Relaxed structures from a DFT study of an As dangling bond (backed by one As, one Ga and one In) near the interface of Al2O3 on As-terminated In0.5Ga0.5As(001)

They can include metastable forms and reference structures, such as a clean host or a free molecule. Learned potentials proposed many of the starting structures, and made any amorphous part.

A reaction's end (Al58As56Ga24H4In24O81), relaxed in r2SCAN:
247
Lattice="11.849 0 0 0 11.7451 0 -0.5169 -0.4714 31.2563" pbc="T T T"
As 0.931 0.744 0.221
As 7.94 2.073 0.235
As 4.136 4.715 0.206
As 8.116 7.746 0.257
As 10.655 4.849 0.406
H 5.245 5.74 0.392
As 0.677 6.514 0.499
As 3.467 9.359 0.635
As 9.6 9.707 0.64
In 11.808 2.766 1.563
In 5.791 8.73 1.559
Ga 2.652 11.478 1.603
Ga 8.521 0.013 1.748
In 5.722 2.952 1.686
Ga 2.627 5.724 1.908
Ga 9.007 5.951 1.863
In 11.693 8.623 1.888
As 4.107 1.316 3.016
As 10.085 1.399 3.11
As 7.389 4.429 3.114
As 4.185 7.203 3.189
As 7.251 10.185 3.214
As 1.418 4.126 3.303
As 1.398 10.147 3.307
As 10.137 7.298 3.518
In 5.657 -0.066 4.647
Ga 8.692 2.845 4.58
Ga 2.851 2.736 4.681
In 5.719 5.731 4.697
Ga 2.808 8.654 4.683
In 11.592 11.638 4.672
In 11.722 5.659 4.784
Ga 8.651 8.765 4.772
As 1.423 1.311 6.136
As 7.324 1.379 6.086
As 4.17 4.219 6.169
As 10.023 4.244 6.165
As 1.453 7.202 6.178
As 7.285 7.244 6.17
As 4.125 10.169 6.151
As 10.04 10.198 6.202
Ga 8.673 -0.072 7.603
In 11.678 2.797 7.607
Ga 2.795 5.716 7.608
Ga 8.671 5.767 7.608
In 11.662 8.679 7.624
Ga 2.761 11.604 7.635
In 5.765 2.789 7.655
In 5.714 8.718 7.656
As 4.141 1.325 9.11
As 10.062 1.346 9.071
As 1.408 4.29 9.079
As 7.325 4.31 9.107
As 4.125 7.192 9.079
As 10.034 7.226 9.09
As 1.401 10.15 9.11
As 7.335 10.201 9.088
Ga 2.777 2.826 10.544
Ga 8.723 2.832 10.517
In 11.626 5.738 10.547
Ga 2.753 8.634 10.545
In 5.763 -0.108 10.604
In 11.658 -0.101 10.568
In 5.7 5.757 10.592
Ga 8.678 8.723 10.566
As 1.389 1.412 12.015
As 7.373 1.425 12.03
As 10.073 4.229 12.032
As 1.353 7.195 12.027
As 7.293 7.248 12.032
As 4.178 10.072 11.968
As 10.073 10.18 12.044
As 4.119 4.265 12.071
Ga 2.809 -0.148 13.302
Ga 8.647 5.701 13.399
Ga 8.771 -0.011 13.482
Ga 2.67 5.695 13.506
In -0.203 8.69 13.53
In -0.16 2.857 13.608
In 5.794 2.86 13.561
In 5.695 8.657 13.6
As 4.142 1.266 14.79
As 1.45 10.287 14.823
As 9.957 7.107 14.878
As 7.363 10.309 14.878
As 3.942 7.177 14.969
As 10.109 1.411 15.133
As 7.305 4.443 15.062
As 1.365 4.322 15.175
H 10.937 9.347 15.967
Ga 8.518 8.622 16.221
In 5.601 -0.178 16.408
Ga 2.809 2.607 16.379
Ga 2.656 8.803 16.406
In 0.064 0.037 16.544
Ga 8.714 3.003 16.503
In 5.461 5.728 16.538
In -0.199 6.011 16.599
As 10.732 9.527 17.468
As 6.487 7.956 17.556
H 8.452 0.357 17.749
As 4.586 3.537 17.748
As 2.225 0.661 17.815
As 7.338 1.391 17.757
As 4.63 9.636 17.9
As 0.835 8 17.986
As 10.022 4.563 18.218
Al 3.017 3.949 19.434
O 1.41 4.648 19.738
Al -0.169 3.739 19.843
O 6.906 5.9 19.837
O 9.676 11.407 19.76
O -0.004 1.948 19.945
Al 6.94 7.831 19.93
Al 8.666 5.704 19.97
Al 1.584 1.074 20.099
Al 7.458 1.749 20.18
O 6.962 9.595 20.189
O 4.507 0.356 20.327
O 8.814 7.49 20.382
Al 10.415 1.011 20.489
O 9.143 2.296 20.508
O 3.827 5.166 20.545
Al 8.34 10.659 20.523
Al 5.608 10.795 20.56
O 2.754 2.51 20.672
O 6.093 2.798 20.707
Al 4.501 1.959 20.793
O 7.124 0.159 20.9
Al 5.483 5.74 20.87
Al 2.12 5.853 21.01
O 5.466 7.505 21.089
O 1.145 -0.11 21.286
O 2.641 7.515 21.408
O 11.153 3.853 21.575
O 8.755 4.946 21.599
O 0.378 6.392 21.59
Al 9.853 8.237 21.676
O -0.307 8.899 21.84
O 9.117 9.854 21.899
Al 9.349 3.304 21.999
Al 4.149 8.312 22.003
O 4.743 10.027 21.993
O 10.508 0.727 22.276
O 6.249 5.124 22.401
Al 1.086 7.854 22.372
Al 0.658 10.404 22.368
O 4.423 2.661 22.511
Al 6.19 3.327 22.463
O 1.991 4.772 22.481
O 7.803 2.54 22.631
Al 0.19 4.985 22.613
Al 2.715 3.209 22.733
Al 7.933 5.882 22.919
O 9.285 7.151 22.99
O 1.939 9.399 23.024
Al 9.744 10.841 23.222
Al 11.421 1.836 23.329
O 1.245 2.426 23.297
Al 4.804 10.971 23.555
O 5.899 0.743 23.733
O 10.108 2.99 23.665
O 4.109 7.713 23.711
O 11.418 10.719 23.822
O 8.479 0.015 24.009
Al 7.481 1.475 24.01
O 3.542 0.509 24.102
O 1.235 7.298 24.077
O 7.094 7.043 24.23
O 6.132 3.144 24.311
O -0.398 5.162 24.303
Al 4.641 1.936 24.425
O 8.322 4.841 24.381
O 6.141 10 24.357
O 9.063 9.426 24.537
O 3.224 3.295 24.609
Al 8.809 7.704 24.628
Al 2.587 8.562 24.551
Al 5.396 7.174 24.778
O 3.774 9.963 24.835
Al 9.968 4.283 24.892
O -0.022 1.39 25.006
Al 7.72 10.438 24.955
Al 6.688 4.624 25.108
Al 1.532 2.385 25.201
O 5.12 5.469 25.262
Al 0.824 6.077 25.305
Al -0.123 -0.296 25.398
Al 3.028 -0.304 25.658
O 7.903 1.654 25.805
Al 3.607 4.606 25.802
O 2.482 5.891 25.928
O 1.365 10.731 25.932
O 9.575 6.947 25.959
Al 5.322 9.84 25.977
O 0.981 3.677 26.232
O 2.465 1.294 26.271
O 4.945 1.962 26.252
O 5.333 8.082 26.308
O 2.246 8.427 26.313
O 9.867 3.444 26.442
O 10.325 0.026 26.479
Al 9.532 1.653 26.597
O 7.111 10.246 26.589
Al 6.56 2.319 26.758
O 6.826 4.083 26.753
O 0.307 6.696 26.892
O 4.42 11.101 26.869
Al 10.599 7.531 27.236
O 11.154 9.233 27.257
Al 1.148 9.542 27.335
O 3.516 3.845 27.444
Al 3.504 2.024 27.528
Al 2.152 6.969 27.465
Al 1.104 3.646 27.97
Al 5.212 7.607 28.042
Al 10.629 10.804 27.985
O 3.841 6.513 28.24
Al 9.696 3.696 28.295
Al 6.761 4.834 28.349
Al 7.693 10.006 28.253
O 9.382 1.921 28.368
O 6.901 2.008 28.423
O 6.595 6.57 28.423
O 8.411 8.452 28.366
O 0.468 11.114 28.372
O 1.854 2.119 28.607
Al 4.754 11.205 28.636
O 11.355 4.09 28.682
O 1.686 5.28 28.695
O 1.779 8.429 28.654
O 9.052 11.102 28.714
O 8.47 4.9 28.76
O 10.351 6.745 28.831
O 4.707 9.145 28.777
O 4.456 1.325 28.892
Al 3.62 4.879 28.97
O 6.549 11.159 29.008
Al 8.448 6.848 29.092
Al 8.003 0.794 29.203
O 5.426 4.084 29.214
O 2.977 11.025 29.173
Al 1.555 0.448 29.341
Al -0.081 5.717 29.354
Al 3.062 9.263 29.579
Al 5.671 2.34 29.696
H 9.509 9.438 30.468

A reaction's end (Al58As56Ga24H4In24O81), relaxed in r2SCAN:
247
Lattice="11.849 0 0 0 11.7451 0 -0.5169 -0.4714 31.2563" pbc="T T T"
As 0.923 0.739 0.215
As 7.944 2.071 0.244
As 4.133 4.711 0.206
As 8.107 7.739 0.252
As 10.637 4.832 0.402
H 5.241 5.734 0.408
As 0.661 6.498 0.5
As 3.458 9.352 0.636
As 9.588 9.7 0.641
In 11.794 2.753 1.562
In 5.78 8.72 1.559
Ga 2.637 11.469 1.601
Ga 8.513 0.005 1.748
In 5.71 2.94 1.683
Ga 2.613 5.712 1.904
Ga 8.993 5.94 1.857
In 11.678 8.61 1.883
As 4.09 1.307 3.01
As 10.073 1.388 3.11
As 7.373 4.42 3.109
As 4.169 7.192 3.185
As 7.239 10.176 3.21
As 1.404 4.115 3.298
As 1.378 10.136 3.3
As 10.12 7.288 3.513
Ga 8.674 2.835 4.572
In 5.639 11.669 4.638
Ga 2.833 2.724 4.675
In 5.699 5.718 4.692
Ga 2.786 8.641 4.672
In 11.572 11.62 4.67
In 11.703 5.645 4.774
Ga 8.635 8.754 4.766
As 1.402 1.298 6.127
As 7.303 1.371 6.075
As 4.101 10.159 6.134
As 4.149 4.206 6.163
As 10.002 4.234 6.155
As 1.431 7.19 6.166
As 7.265 7.233 6.16
As 10.018 10.185 6.203
Ga 8.646 -0.079 7.595
In 5.745 2.777 7.647
In 11.651 2.781 7.593
Ga 2.769 5.702 7.596
Ga 8.65 5.755 7.597
In 5.683 8.706 7.634
In 11.639 8.659 7.617
Ga 2.739 11.589 7.621
As 4.115 1.313 9.096
As 10.033 1.34 9.063
As 1.378 4.276 9.063
As 7.305 4.3 9.095
As 4.102 7.178 9.061
As 10.009 7.207 9.084
As 1.383 10.131 9.095
As 7.289 10.197 9.067
In 11.632 -0.122 10.538
Ga 2.745 2.812 10.521
Ga 8.698 2.829 10.516
In 11.592 5.705 10.546
Ga 2.729 8.61 10.53
Ga 8.632 8.715 10.527
In 5.729 -0.114 10.602
In 5.676 5.747 10.572
As 1.355 1.397 11.986
As 7.337 1.427 12.022
As 4.097 4.246 12.044
As 1.33 7.172 12.005
As 7.264 7.24 12.01
As 4.145 10.053 11.964
As 10.003 10.189 11.987
As 10.04 4.212 12.05
Ga 2.764 -0.164 13.272
Ga 8.614 5.714 13.404
In 11.534 8.648 13.431
Ga 8.742 0.009 13.476
Ga 2.644 5.655 13.476
In -0.196 2.802 13.61
In 5.763 2.861 13.561
In 5.715 8.685 13.584
As 1.252 10.313 14.715
As 4.09 1.254 14.769
As 9.941 7.12 14.866
As 3.956 7.159 14.925
As 7.416 10.272 14.875
As 1.35 4.272 15.14
As 7.269 4.453 15.069
As 10.105 1.353 15.157
Ga 2.174 8.495 15.963
In 5.679 -0.109 16.305
Ga 8.826 8.797 16.297
Ga 2.742 2.55 16.4
Ga 8.703 2.983 16.473
In -0.271 5.906 16.527
In 5.451 5.762 16.603
In -0.139 -0.248 16.673
H 3.746 9.173 17.428
As 6.676 7.963 17.543
H 8.444 0.361 17.729
As 4.553 3.523 17.723
As 2.115 0.589 17.761
As 7.339 1.402 17.764
As 0.798 7.892 17.867
As 10.646 9.406 17.94
As 5.024 9.754 18.04
As 10.011 4.527 18.224
Al 3.026 3.944 19.44
O 9.633 -0.225 19.744
O 1.424 4.654 19.748
O 6.911 5.878 19.831
Al -0.153 3.754 19.854
Al 6.983 7.82 19.947
O 0.016 1.97 19.961
Al 8.669 5.685 19.977
Al 1.591 1.062 20.071
Al 7.477 1.744 20.198
O 7.016 9.58 20.245
O 4.532 0.339 20.355
O 8.818 7.456 20.417
Al 10.424 1.065 20.504
O 9.146 2.343 20.521
O 3.842 5.162 20.546
Al 8.378 10.669 20.526
O 2.773 2.492 20.632
Al 5.647 10.786 20.599
O 6.101 2.788 20.716
Al 4.509 1.946 20.801
O 7.146 0.155 20.923
Al 5.497 5.736 20.873
Al 2.14 5.856 21.011
O 5.488 7.502 21.09
O 1.164 -0.106 21.282
O 2.668 7.518 21.413
O 11.165 3.87 21.588
O 8.763 4.953 21.616
O 0.402 6.402 21.591
Al 9.892 8.239 21.662
O -0.268 8.901 21.847
O 9.183 9.872 21.886
Al 9.358 3.321 22.022
Al 4.177 8.306 22.015
O 4.767 10.018 22.015
O 10.521 0.757 22.284
O 6.26 5.128 22.409
Al 1.116 7.859 22.382
Al 0.687 10.409 22.368
O 4.424 2.664 22.515
Al 6.2 3.331 22.467
O 2.007 4.78 22.488
O 7.814 2.548 22.646
Al 0.205 5.001 22.621
Al 2.732 3.226 22.77
Al 7.95 5.903 22.924
O 9.322 7.162 22.995
O 1.967 9.405 23.034
Al 9.77 10.856 23.223
Al 11.435 1.855 23.343
O 1.263 2.434 23.317
Al 4.819 10.973 23.569
O 5.913 0.747 23.741
O 10.121 3.007 23.682
O 4.131 7.714 23.723
O 11.444 10.739 23.819
O 8.497 0.022 24.01
Al 7.496 1.477 24.016
O 3.557 0.513 24.114
O 1.261 7.301 24.085
O 7.118 7.07 24.223
O 6.137 3.15 24.317
O -0.38 5.174 24.314
Al 4.657 1.938 24.435
O 8.332 4.857 24.39
O 6.162 10.009 24.369
O 9.09 9.44 24.539
O 3.243 3.306 24.625
Al 8.84 7.718 24.625
Al 2.61 8.568 24.56
Al 5.425 7.187 24.787
O 3.796 9.968 24.849
Al 9.981 4.304 24.906
O -0.015 1.404 25.022
Al 7.744 10.446 24.961
Al 6.703 4.622 25.113
Al 1.542 2.392 25.219
O 5.145 5.482 25.273
Al 0.844 6.085 25.315
Al -0.107 -0.286 25.402
Al 3.045 -0.299 25.669
O 7.92 1.659 25.81
Al 3.632 4.618 25.814
O 2.501 5.898 25.94
O 1.381 10.737 25.936
O 9.595 6.955 25.96
Al 5.345 9.85 25.988
O 0.995 3.685 26.247
O 2.48 1.3 26.283
O 4.962 1.963 26.261
O 5.356 8.092 26.319
O 2.263 8.434 26.32
O 10.339 0.03 26.483
O 9.88 3.456 26.451
Al 9.553 1.662 26.6
O 7.134 10.259 26.597
Al 6.577 2.319 26.767
O 6.839 4.082 26.759
O 0.323 6.702 26.902
O 4.436 11.107 26.881
Al 10.613 7.538 27.241
O 11.168 9.239 27.263
Al 1.162 9.548 27.339
Al 3.521 2.031 27.537
O 3.537 3.851 27.453
Al 2.17 6.977 27.473
Al 1.119 3.652 27.984
Al 10.645 10.811 27.991
Al 5.229 7.615 28.05
O 3.857 6.52 28.249
Al 9.711 3.702 28.305
Al 7.71 10.013 28.261
O 9.399 1.926 28.372
O 6.918 2.013 28.432
Al 6.775 4.838 28.353
O 6.61 6.573 28.422
O 8.423 8.458 28.371
O 0.487 11.12 28.373
O 1.871 2.126 28.618
Al 4.769 11.21 28.647
O 11.37 4.098 28.692
O 1.703 5.287 28.703
O 1.792 8.436 28.66
O 9.07 11.107 28.723
O 8.483 4.907 28.762
O 10.363 6.751 28.834
O 4.721 9.151 28.789
O 4.472 1.331 28.901
Al 3.636 4.886 28.978
O 6.565 11.164 29.016
Al 8.458 6.852 29.093
Al 8.021 0.799 29.211
O 5.442 4.092 29.225
O 2.993 11.033 29.186
Al 1.568 0.453 29.348
Al -0.066 5.728 29.35
Al 3.074 9.269 29.586
Al 5.687 2.347 29.704
H 9.5 9.435 30.47

A reaction's end (Al58As56Ga24H4In24O81), relaxed in r2SCAN:
247
Lattice="11.849 0 0 0 11.7451 0 -0.5169 -0.4714 31.2563" pbc="T T T"
As 0.933 0.737 0.221
As 7.943 2.07 0.24
As 4.135 4.706 0.202
As 8.117 7.74 0.257
As 10.648 4.831 0.401
H 5.241 5.732 0.396
As 0.67 6.499 0.498
As 3.471 9.352 0.633
As 9.601 9.7 0.641
In 11.805 2.753 1.566
In 5.792 8.72 1.561
Ga 2.651 11.467 1.604
In 5.721 2.941 1.688
Ga 8.524 0.003 1.75
Ga 2.624 5.711 1.905
Ga 9.005 5.939 1.86
In 11.692 8.609 1.888
As 4.107 1.302 3.016
As 10.086 1.385 3.113
As 7.389 4.417 3.115
As 4.185 7.189 3.185
As 7.255 10.172 3.214
As 1.418 4.113 3.302
As 1.397 10.133 3.306
As 10.136 7.284 3.517
Ga 8.692 2.83 4.58
In 5.658 11.665 4.646
Ga 2.85 2.722 4.681
In 5.717 5.718 4.697
Ga 2.81 8.639 4.68
In 11.59 11.619 4.674
In 11.721 5.643 4.782
Ga 8.654 8.751 4.773
As 1.425 1.293 6.133
As 7.325 1.362 6.084
As 4.129 10.151 6.148
As 4.172 4.201 6.169
As 10.024 4.228 6.164
As 1.457 7.184 6.172
As 7.288 7.228 6.168
As 10.041 10.18 6.209
Ga 8.672 -0.087 7.607
In 11.678 2.776 7.604
Ga 2.797 5.699 7.606
Ga 8.674 5.751 7.606
In 11.669 8.656 7.623
Ga 2.763 11.584 7.63
In 5.768 2.77 7.655
In 5.72 8.702 7.654
As 4.145 1.3 9.105
As 10.062 1.33 9.074
As 1.411 4.267 9.073
As 7.331 4.292 9.103
As 4.132 7.174 9.074
As 10.043 7.201 9.089
As 1.411 10.125 9.106
As 7.335 10.184 9.093
Ga 2.78 2.801 10.533
Ga 8.724 2.819 10.524
In 11.625 5.702 10.55
Ga 2.769 8.615 10.547
In 5.754 -0.135 10.614
In 11.654 -0.136 10.555
In 5.702 5.735 10.585
Ga 8.693 8.707 10.559
As 1.386 1.38 11.994
As 7.369 1.407 12.023
As 1.364 7.166 12.009
As 7.306 7.226 12.012
As 4.178 10.045 11.996
As 10.077 10.16 12.047
As 4.123 4.237 12.061
As 10.076 4.205 12.052
Ga 2.791 -0.16 13.305
Ga 8.659 5.711 13.406
Ga 8.761 -0.021 13.482
Ga 2.673 5.668 13.486
In -0.188 8.652 13.513
In -0.165 2.788 13.606
In 5.795 2.841 13.561
In 5.751 8.638 13.603
As 4.138 1.244 14.789
As 1.426 10.25 14.822
As 4.006 7.111 14.937
As 9.969 7.139 14.875
As 7.415 10.272 14.892
As 10.127 1.337 15.147
As 1.389 4.246 15.144
As 7.319 4.421 15.058
Ga 8.784 8.78 16.316
Ga 2.85 8.857 16.275
In 5.625 -0.204 16.37
Ga 2.783 2.52 16.411
Ga 8.698 2.928 16.465
In 11.526 5.785 16.486
In -0.09 -0.234 16.622
In 5.519 5.719 16.582
As 0.755 7.973 17.505
As 6.584 7.973 17.51
H 8.421 0.326 17.736
As 2.121 0.583 17.79
As 7.316 1.366 17.765
As 4.56 3.511 17.759
As 10.641 9.461 17.931
As 4.668 9.601 17.866
As 9.983 4.512 18.243
H 1.08 7.682 18.958
Al 3.006 3.965 19.435
O 9.609 -0.231 19.738
O 1.404 4.678 19.746
O 6.878 5.904 19.821
Al -0.169 3.761 19.858
Al 6.919 7.855 19.904
O -0.002 1.974 19.963
Al 8.633 5.717 19.969
Al 1.574 1.071 20.082
Al 7.467 1.756 20.191
O 6.943 9.628 20.181
O 4.525 0.371 20.311
O 8.773 7.493 20.396
Al 10.404 1.062 20.496
O 9.136 2.346 20.519
Al 8.336 10.68 20.512
O 3.82 5.177 20.554
Al 5.63 10.837 20.618
O 2.743 2.514 20.651
O 6.103 2.812 20.704
Al 4.502 1.985 20.753
Al 5.475 5.759 20.873
O 7.132 0.179 20.951
Al 2.13 5.856 21.035
O 5.456 7.527 21.081
O 1.147 -0.103 21.285
O 2.636 7.533 21.402
O 11.145 3.881 21.585
O 8.741 4.97 21.6
O 0.386 6.406 21.593
Al 9.851 8.255 21.652
O -0.301 8.908 21.839
O 9.133 9.88 21.875
Al 9.339 3.336 22.014
Al 4.145 8.331 22.004
O 4.738 10.049 22.009
O 10.502 0.75 22.276
O 6.24 5.144 22.403
Al 1.084 7.867 22.385
Al 0.659 10.416 22.369
O 4.417 2.67 22.492
Al 6.182 3.343 22.458
O 1.987 4.777 22.495
O 7.798 2.563 22.642
Al 0.186 5.004 22.624
Al 2.713 3.209 22.733
Al 7.927 5.913 22.916
O 9.296 7.172 22.983
O 1.94 9.409 23.03
Al 9.741 10.86 23.214
Al 11.415 1.853 23.335
O 1.242 2.43 23.302
Al 4.799 10.987 23.573
O 5.895 0.755 23.74
O 10.104 3.011 23.673
O 4.109 7.727 23.71
O 11.416 10.739 23.817
O 8.477 0.031 24.006
Al 7.477 1.489 24.01
O 3.537 0.523 24.11
O 1.239 7.305 24.084
O 7.098 7.077 24.217
O 6.118 3.159 24.308
O -0.402 5.18 24.312
Al 4.639 1.949 24.428
O 8.315 4.865 24.381
O 6.141 10.016 24.363
O 9.066 9.447 24.524
O 3.227 3.305 24.609
Al 8.819 7.725 24.618
Al 2.589 8.574 24.558
Al 5.402 7.192 24.775
O 3.774 9.975 24.843
Al 9.961 4.305 24.899
O -0.031 1.407 25.014
Al 7.722 10.455 24.956
Al 6.685 4.63 25.106
Al 1.53 2.397 25.204
O 5.124 5.487 25.261
Al 0.826 6.084 25.315
Al -0.126 -0.283 25.398
Al 3.026 -0.292 25.665
O 7.902 1.668 25.804
Al 3.611 4.619 25.801
O 2.486 5.904 25.932
O 1.362 10.742 25.931
O 9.579 6.968 25.952
Al 5.326 9.853 25.985
O 0.984 3.693 26.232
O 2.462 1.307 26.277
O 4.945 1.973 26.255
O 5.336 8.094 26.309
O 2.247 8.439 26.317
O 9.863 3.459 26.445
O 10.32 0.035 26.479
Al 9.533 1.667 26.595
O 7.117 10.258 26.592
Al 6.56 2.327 26.764
O 6.824 4.091 26.752
O 0.307 6.707 26.898
O 4.421 11.115 26.873
Al 10.597 7.544 27.238
O 11.154 9.245 27.259
Al 1.148 9.554 27.338
O 3.519 3.856 27.444
Al 3.506 2.036 27.531
Al 2.155 6.981 27.471
Al 1.108 3.658 27.972
Al 5.215 7.618 28.042
Al 10.631 10.817 27.987
O 3.844 6.525 28.243
Al 9.698 3.706 28.3
Al 6.763 4.845 28.347
Al 7.697 10.015 28.257
O 9.385 1.93 28.367
O 6.904 2.02 28.428
O 6.598 6.581 28.42
O 8.414 8.461 28.367
O 0.471 11.127 28.369
O 1.857 2.131 28.611
Al 4.756 11.216 28.64
O 11.359 4.102 28.68
O 1.69 5.292 28.695
O 1.78 8.442 28.657
O 9.055 11.111 28.719
O 8.471 4.91 28.759
O 10.351 6.754 28.831
O 4.709 9.157 28.776
O 4.458 1.337 28.895
Al 3.624 4.889 28.971
O 6.551 11.169 29.008
Al 8.449 6.857 29.094
Al 8.006 0.803 29.206
O 5.429 4.096 29.214
O 2.98 11.035 29.178
Al 1.557 0.458 29.345
Al -0.078 5.729 29.35
Al 3.066 9.273 29.582
Al 5.672 2.353 29.702
H 9.512 9.432 30.469

A reaction's end (Al58As56Ga24H4In24O81), relaxed in r2SCAN:
247
Lattice="11.849 0 0 0 11.7451 0 -0.5169 -0.4714 31.2563" pbc="T T T"
As 0.937 0.727 0.227
As 7.949 2.065 0.249
As 4.135 4.694 0.2
As 8.123 7.733 0.26
As 10.647 4.814 0.399
H 5.244 5.716 0.401
As 0.669 6.483 0.497
As 3.475 9.339 0.634
As 9.61 9.691 0.638
In 11.806 2.741 1.567
In 5.798 8.706 1.556
Ga 2.655 11.452 1.606
Ga 8.528 -0.01 1.746
In 5.723 2.925 1.685
Ga 2.627 5.695 1.901
Ga 9.01 5.922 1.858
In 11.698 8.594 1.884
As 4.115 1.284 3.011
As 10.092 1.365 3.11
As 7.393 4.399 3.11
As 4.194 7.17 3.178
As 7.265 10.154 3.209
As 1.428 4.094 3.297
As 1.403 10.113 3.304
As 10.145 7.265 3.512
Ga 8.698 2.81 4.572
In 5.669 11.646 4.638
Ga 2.859 2.701 4.673
In 5.725 5.699 4.691
Ga 2.82 8.616 4.67
In 11.596 11.599 4.669
In 11.735 5.626 4.773
Ga 8.663 8.729 4.766
As 1.438 1.268 6.123
As 7.338 1.338 6.077
As 10.04 4.204 6.146
As 4.143 10.126 6.134
As 4.185 4.176 6.16
As 1.473 7.16 6.166
As 7.301 7.203 6.16
As 10.053 10.153 6.202
In 5.779 2.743 7.644
In 11.69 2.753 7.587
Ga 2.815 5.673 7.599
Ga 8.697 5.723 7.588
In 11.685 8.631 7.614
In 5.732 8.679 7.64
Ga 2.778 11.554 7.614
Ga 8.683 11.629 7.597
As 4.162 1.262 9.089
As 10.083 1.298 9.056
As 1.428 4.236 9.058
As 7.36 4.259 9.079
As 4.155 7.148 9.064
As 10.062 7.17 9.076
As 1.435 10.094 9.094
As 7.348 10.155 9.082
In -0.166 -0.16 10.535
Ga 2.793 2.761 10.509
Ga 8.739 2.777 10.502
In 11.656 5.68 10.535
Ga 2.792 8.586 10.54
Ga 8.708 8.673 10.54
In 5.753 5.717 10.554
In 5.764 11.573 10.608
As 1.413 1.342 11.988
As 7.389 1.366 12.009
As 4.175 4.197 11.995
As 10.099 4.167 12.018
As 1.393 7.138 12
As 7.333 7.204 12.012
As 4.196 10.012 12.001
As 10.094 10.134 12.01
Ga 2.797 11.537 13.323
Ga 2.768 5.632 13.42
Ga 8.701 5.669 13.374
Ga 8.777 -0.071 13.461
In 5.801 2.799 13.529
In -0.175 8.65 13.485
In -0.163 2.748 13.575
In 5.767 8.605 13.616
As 4.174 1.193 14.786
As 1.438 10.2 14.837
As 4.008 7.094 14.938
As 10.012 7.087 14.862
As 7.464 10.215 14.896
As 1.499 4.165 15.037
As 7.304 4.416 15.012
As 10.159 1.27 15.122
In 0.237 6.151 16.149
Ga 8.619 2.82 16.304
Ga 8.859 8.738 16.337
Ga 2.84 2.462 16.422
Ga 2.736 8.744 16.363
In 5.648 11.469 16.363
In 5.517 5.707 16.587
In -0.085 11.415 16.652
As 6.612 7.947 17.514
H 8.428 0.315 17.739
H 10.393 5.691 17.689
As 2.114 0.56 17.796
As 7.315 1.347 17.756
As 4.564 3.506 17.782
As 0.915 7.878 17.927
As 4.67 9.555 17.859
As 10.705 9.354 17.972
As 9.839 4.439 18.356
Al 2.992 3.99 19.44
O 9.607 -0.2 19.744
O 1.384 4.69 19.746
Al -0.172 3.795 19.896
O 6.833 5.917 19.86
Al 6.895 7.869 19.918
O -0.014 2.01 19.953
Al 8.571 5.719 20.048
Al 1.562 1.095 20.076
Al 7.463 1.777 20.188
O 6.94 9.642 20.182
O 4.521 0.393 20.303
O 8.745 7.493 20.427
Al 10.4 1.092 20.501
O 9.132 2.391 20.507
O 3.793 5.209 20.55
Al 8.335 10.696 20.505
O 2.732 2.532 20.644
Al 5.619 10.85 20.604
Al 4.494 2.007 20.744
O 6.101 2.83 20.706
O 7.126 0.196 20.933
Al 5.434 5.793 20.911
Al 2.093 5.901 21.01
O 5.432 7.559 21.102
O 1.115 -0.07 21.285
O 2.616 7.558 21.423
O 11.137 3.892 21.618
O 0.357 6.427 21.607
O 8.714 4.974 21.659
Al 9.84 8.27 21.663
O -0.317 8.932 21.857
O 9.123 9.901 21.877
Al 9.327 3.341 22.041
Al 4.119 8.365 22.017
O 4.725 10.078 22.009
O 10.48 0.801 22.282
O 6.212 5.165 22.431
Al 1.067 7.89 22.393
Al 0.647 10.439 22.369
O 4.406 2.696 22.488
Al 6.173 3.36 22.461
O 1.978 4.809 22.484
O 7.787 2.567 22.645
Al 0.181 5.029 22.644
Al 2.706 3.245 22.736
Al 7.906 5.939 22.956
O 9.287 7.191 23.001
O 1.929 9.437 23.037
Al 9.728 10.884 23.216
Al 11.406 1.888 23.346
O 1.235 2.466 23.309
Al 4.789 11.009 23.574
O 5.882 0.773 23.744
O 10.086 3.032 23.702
O 4.095 7.75 23.722
O 11.404 10.776 23.813
O 8.463 0.051 24.011
Al 7.462 1.507 24.022
O 3.524 0.544 24.114
O 1.221 7.335 24.096
O 7.088 7.111 24.23
O 6.112 3.17 24.313
O 11.439 5.2 24.332
Al 4.628 1.967 24.432
O 8.296 4.889 24.414
O 6.13 10.037 24.368
O 9.062 9.473 24.533
O 3.223 3.328 24.613
Al 8.816 7.752 24.632
Al 2.576 8.599 24.565
Al 5.39 7.212 24.782
O 3.765 9.997 24.848
Al 9.948 4.333 24.922
O -0.031 1.43 25.019
Al 7.712 10.473 24.959
Al 6.666 4.636 25.124
Al 1.527 2.417 25.21
O 5.115 5.506 25.272
Al 0.814 6.116 25.328
Al -0.133 -0.259 25.398
Al 3.017 -0.272 25.669
O 7.893 1.682 25.817
Al 3.598 4.639 25.81
O 2.475 5.925 25.94
O 1.352 10.759 25.931
O 9.578 6.988 25.962
Al 5.316 9.871 25.988
O 0.984 3.708 26.244
O 2.456 1.325 26.284
O 4.938 1.985 26.26
O 5.325 8.113 26.316
O 2.24 8.459 26.325
O 10.317 0.058 26.484
O 9.854 3.479 26.463
Al 9.525 1.687 26.605
O 7.11 10.271 26.595
Al 6.55 2.335 26.779
O 6.808 4.099 26.767
O 0.3 6.727 26.919
O 4.412 11.131 26.88
Al 10.586 7.567 27.255
O 11.148 9.265 27.269
Al 1.141 9.574 27.344
O 3.518 3.872 27.45
Al 3.502 2.051 27.538
Al 2.151 7.001 27.48
Al 1.105 3.67 27.981
Al 5.21 7.634 28.048
Al 10.629 10.84 27.992
Al 9.694 3.718 28.319
O 3.839 6.541 28.251
Al 7.695 10.026 28.257
O 9.38 1.941 28.379
O 6.899 2.031 28.443
Al 6.757 4.859 28.357
O 6.593 6.596 28.424
O 8.414 8.472 28.366
O 0.471 11.146 28.372
O 1.856 2.146 28.622
Al 4.753 11.229 28.646
O 11.357 4.117 28.687
O 1.69 5.305 28.702
O 1.775 8.46 28.665
O 9.052 11.122 28.724
O 8.465 4.925 28.767
O 10.346 6.769 28.844
O 4.707 9.172 28.783
O 4.455 1.35 28.901
Al 3.62 4.903 28.977
O 6.549 11.179 29.012
Al 8.444 6.869 29.099
Al 8.002 0.812 29.214
O 5.426 4.11 29.225
O 2.979 11.049 29.19
Al -0.077 5.746 29.346
Al 1.558 0.472 29.352
Al 3.064 9.286 29.588
Al 5.666 2.367 29.714
H 9.521 9.42 30.466
